Relaxed structures from a DFT study of these cases:
- bis(cyclopentadienyl)ruthenium adsorbed on a full inhibitor layer of pyridine (bound by pyridine → pyridine*; 2.5 per nm²) on bare Ru(0001)
- the reaction RuCp2 → C10H9Ru* + H* (by C-H scission; RuCp2 = bis(cyclopentadienyl)ruthenium) at a full inhibitor layer of pyridine (bound by pyridine → pyridine*; 2.5 per nm²) on bare Ru(0001)
- bis(cyclopentadienyl)ruthenium adsorbed on a full inhibitor layer of pyridine (bound by pyridine → pyridine*; 2.5 per nm²), less one molecule per cell, on bare Ru(0001)
- the reaction RuCp2 → C10H9Ru* + H* (by C-H scission; RuCp2 = bis(cyclopentadienyl)ruthenium) at a full inhibitor layer of pyridine (bound by pyridine → pyridine*; 2.5 per nm²), less one molecule per cell, on bare Ru(0001)

They can include metastable forms and reference structures, such as a clean host or a free molecule. Learned potentials proposed many of the starting structures, and made any amorphous part.

A slab (C25H25N3Ru101), relaxed in r2SCAN+rVV10 with the first 50 atoms held:
154
Lattice="13.485 0 0 -6.7425 11.6784 0 0 0 25" pbc="T T F"
Ru 0 1.557 6
Ru 2.697 1.557 6
Ru 5.394 1.557 6
Ru 8.091 1.557 6
Ru 10.788 1.557 6
Ru -1.349 3.893 6
Ru 1.348 3.893 6
Ru 4.045 3.893 6
Ru 6.742 3.893 6
Ru 9.439 3.893 6
Ru -2.697 6.229 6
Ru 0 6.229 6
Ru 2.697 6.229 6
Ru 5.394 6.229 6
Ru 8.091 6.229 6
Ru -4.046 8.564 6
Ru -1.349 8.564 6
Ru 1.348 8.564 6
Ru 4.045 8.564 6
Ru 6.742 8.564 6
Ru -5.394 10.9 6
Ru -2.697 10.9 6
Ru 0 10.9 6
Ru 2.697 10.9 6
Ru 5.394 10.9 6
Ru 1.348 0.779 8.126
Ru 4.045 0.779 8.126
Ru 6.742 0.779 8.126
Ru 9.439 0.779 8.126
Ru 12.136 0.779 8.126
Ru 0 3.114 8.126
Ru 2.697 3.114 8.126
Ru 5.394 3.114 8.126
Ru 8.091 3.114 8.126
Ru 10.788 3.114 8.126
Ru -1.349 5.45 8.126
Ru 1.348 5.45 8.126
Ru 4.045 5.45 8.126
Ru 6.742 5.45 8.126
Ru 9.439 5.45 8.126
Ru -2.697 7.786 8.126
Ru 0 7.786 8.126
Ru 2.697 7.786 8.126
Ru 5.394 7.786 8.126
Ru 8.091 7.786 8.126
Ru -4.046 10.121 8.126
Ru -1.349 10.121 8.126
Ru 1.348 10.121 8.126
Ru 4.045 10.121 8.126
Ru 6.742 10.121 8.126
Ru -0.005 1.544 10.243
Ru 2.697 1.55 10.231
Ru 5.391 1.556 10.248
Ru -1.352 3.881 10.236
Ru 1.351 3.892 10.23
Ru 4.03 3.905 10.231
Ru 9.457 3.89 10.228
Ru -2.71 6.231 10.238
Ru 0.014 6.224 10.22
Ru 2.697 6.224 10.247
Ru -4.045 8.567 10.246
Ru -1.355 8.568 10.235
Ru 1.354 8.575 10.247
Ru 4.052 8.558 10.233
Ru 6.755 8.559 10.242
Ru -2.692 10.898 10.241
Ru 8.082 1.552 10.269
Ru 10.791 1.566 10.255
Ru 6.747 3.882 10.25
Ru 5.403 6.217 10.256
Ru 8.078 6.223 10.265
Ru -5.391 10.881 10.258
Ru -0.006 10.906 10.277
Ru 2.693 10.898 10.263
Ru 5.394 10.883 10.271
Ru 1.366 0.769 12.267
Ru 4.025 0.805 12.291
Ru 9.457 0.79 12.341
Ru 12.17 0.754 12.283
Ru 0.016 3.044 12.325
Ru 2.736 3.086 12.273
Ru 5.311 3.095 12.31
Ru 8.152 3.1 12.318
Ru 1.323 5.398 12.338
Ru 4.032 5.41 12.289
Ru 6.735 5.384 12.328
Ru 9.415 5.434 12.278
Ru -1.379 5.454 12.306
Ru 5.416 7.743 12.316
Ru -2.673 7.781 12.31
Ru 0.001 7.774 12.259
Ru -1.361 10.091 12.317
Ru 1.356 10.088 12.326
Ru 4.046 10.119 12.332
Ru 6.761 10.167 12.292
Ru 10.819 3.125 12.372
Ru 2.647 7.755 12.357
Ru 8.101 7.763 12.375
Ru -4.066 10.17 12.424
Ru 6.761 0.842 12.515
H -0.053 10.834 13.289
C 3.837 7.086 14.296
H 9.64 1.736 14.407
Ru 6.766 3.06 14.37
C -1.84 3.521 14.444
C 0.672 3.644 14.409
N 0.73 5.038 14.365
C -0.518 5.662 14.383
C -4.193 7.403 14.39
N 5.084 7.704 14.387
N -2.863 7.814 14.405
C 5.079 9.077 14.404
C -2.627 9.165 14.428
C 2.633 9.206 14.428
C 7.475 1.07 14.491
C -0.526 2.88 14.477
C -1.76 4.978 14.455
H 3.855 6.014 14.521
C 2.601 7.776 14.499
C 8.189 8.289 14.505
C -5.005 9.717 14.494
C 3.907 9.871 14.474
C -3.651 10.149 14.573
H 1.612 3.167 14.685
H 9.139 6.358 14.659
H -0.507 6.714 14.67
H -1.596 9.445 14.658
H 6.014 9.536 14.695
H 1.755 9.77 14.743
C 8.904 1.048 14.83
H -5.758 10.414 14.844
H -0.452 1.863 14.852
H -2.59 5.541 14.855
H 1.754 7.237 14.905
H 3.977 10.867 14.878
H -3.394 11.132 14.949
H 6.195 5.942 15.025
H 7.276 7.925 14.961
H 10.88 3.089 15.089
H 4.151 4.188 15.346
C 6.857 0.221 15.504
C 6.263 4.957 15.468
H -0.939 11.659 15.52
C 5.17 4.051 15.672
C 9.071 0.346 16.013
C 7.426 4.368 16.051
H 8.414 4.802 16.092
C 5.651 2.923 16.372
C 1.064 11.492 16.41
H 9.987 0.257 16.583
C 7.049 3.109 16.59
H 5.073 2.062 16.663
H 7.715 2.397 17.054
H 0.892 10.882 17.288

A slab (C25H25N3Ru101), relaxed in r2SCAN+rVV10 with the first 50 atoms held:
154
Lattice="13.485 0 0 -6.7425 11.6784 0 0 0 25" pbc="T T F"
Ru 0 1.557 6
Ru 2.697 1.557 6
Ru 5.394 1.557 6
Ru 8.091 1.557 6
Ru 10.788 1.557 6
Ru -1.349 3.893 6
Ru 1.348 3.893 6
Ru 4.045 3.893 6
Ru 6.742 3.893 6
Ru 9.439 3.893 6
Ru -2.697 6.229 6
Ru 0 6.229 6
Ru 2.697 6.229 6
Ru 5.394 6.229 6
Ru 8.091 6.229 6
Ru -4.046 8.564 6
Ru -1.349 8.564 6
Ru 1.348 8.564 6
Ru 4.045 8.564 6
Ru 6.742 8.564 6
Ru -5.394 10.9 6
Ru -2.697 10.9 6
Ru 0 10.9 6
Ru 2.697 10.9 6
Ru 5.394 10.9 6
Ru 1.348 0.779 8.126
Ru 4.045 0.779 8.126
Ru 6.742 0.779 8.126
Ru 9.439 0.779 8.126
Ru 12.136 0.779 8.126
Ru 0 3.114 8.126
Ru 2.697 3.114 8.126
Ru 5.394 3.114 8.126
Ru 8.091 3.114 8.126
Ru 10.788 3.114 8.126
Ru -1.349 5.45 8.126
Ru 1.348 5.45 8.126
Ru 4.045 5.45 8.126
Ru 6.742 5.45 8.126
Ru 9.439 5.45 8.126
Ru -2.697 7.786 8.126
Ru 0 7.786 8.126
Ru 2.697 7.786 8.126
Ru 5.394 7.786 8.126
Ru 8.091 7.786 8.126
Ru -4.046 10.121 8.126
Ru -1.349 10.121 8.126
Ru 1.348 10.121 8.126
Ru 4.045 10.121 8.126
Ru 6.742 10.121 8.126
Ru 8.103 1.559 10.244
Ru 10.786 1.557 10.233
Ru -1.348 3.89 10.238
Ru 1.348 3.88 10.232
Ru -2.695 6.22 10.24
Ru 0.004 6.226 10.211
Ru 2.71 6.235 10.248
Ru 5.396 6.236 10.234
Ru 8.096 6.225 10.248
Ru -4.045 8.561 10.242
Ru 4.048 8.567 10.235
Ru 6.74 8.562 10.245
Ru 2.692 10.905 10.229
Ru 5.402 1.546 10.253
Ru 0.006 1.565 10.259
Ru 2.712 1.551 10.254
Ru 4.043 3.9 10.259
Ru 6.741 3.893 10.262
Ru 9.443 3.882 10.259
Ru -1.346 8.568 10.252
Ru 1.36 8.571 10.258
Ru -5.383 10.891 10.264
Ru -2.704 10.911 10.256
Ru 0.006 10.901 10.264
Ru 5.393 10.898 10.261
Ru 1.343 0.741 12.284
Ru 12.127 0.763 12.273
Ru 2.695 3.126 12.295
Ru 10.781 3.096 12.296
Ru 5.368 3.161 12.321
Ru -1.344 5.42 12.329
Ru 4.084 5.447 12.279
Ru 6.736 5.412 12.286
Ru 9.424 5.413 12.301
Ru 1.375 5.456 12.286
Ru -2.666 7.751 12.315
Ru -0.009 7.784 12.28
Ru 2.675 7.773 12.342
Ru 5.39 7.794 12.339
Ru -4.041 10.105 12.34
Ru -1.333 10.119 12.289
Ru 1.351 10.115 12.332
Ru 6.741 10.162 12.284
Ru 6.75 0.745 12.372
Ru 4.012 0.807 12.405
Ru 9.499 0.781 12.355
Ru -0.005 3.031 12.426
Ru 8.085 3.237 12.353
Ru 8.046 7.764 12.383
Ru 4.052 10.173 12.376
H -0.048 9.298 13.348
C 5.191 1.791 14.121
H 5.274 2.929 14.223
C 1.393 3.851 14.278
C 9.473 6.897 14.275
C 6.396 0.978 14.404
Ru 8.285 1.732 14.363
C -0.989 3.454 14.423
H 2.434 3.515 14.446
N 1.252 5.225 14.359
C -0.038 5.72 14.398
C 3.983 7.347 14.412
N -2.84 7.629 14.396
N 5.116 8.126 14.417
C -2.97 8.999 14.414
C 4.89 9.509 14.404
C 0.332 2.933 14.545
C -1.194 4.9 14.455
H 9.587 5.817 14.46
C 8.177 7.454 14.513
C 2.656 7.858 14.512
C 8.073 8.866 14.483
C 2.465 9.276 14.471
C -4.222 9.681 14.477
C 3.619 10.113 14.535
H 4.143 6.292 14.648
H 11.681 2.809 14.717
H -0.132 6.764 14.697
H -2.062 9.529 14.676
H 5.736 10.128 14.685
C 4.067 1.147 14.763
H 1.515 9.685 14.801
H 0.536 1.942 14.936
H 7.364 6.845 14.887
H 1.9 7.199 14.908
H 7.169 9.297 14.869
H -4.269 10.662 14.928
H 3.519 11.128 14.892
H 3.132 1.634 15.002
H -2.048 5.319 14.972
H 10.099 3.906 15.22
C -0.792 11.62 15.308
C 4.61 0.079 15.556
C 9.473 3.145 15.644
H -0.149 10.865 15.739
H 10.835 1.369 15.861
H 7.533 4.229 15.892
C 9.855 1.808 15.973
C 8.113 3.329 16.025
H -2.708 11.137 16.228
C 8.724 1.169 16.551
C 7.663 2.116 16.587
H 8.682 0.152 16.911
H 6.662 1.919 16.938
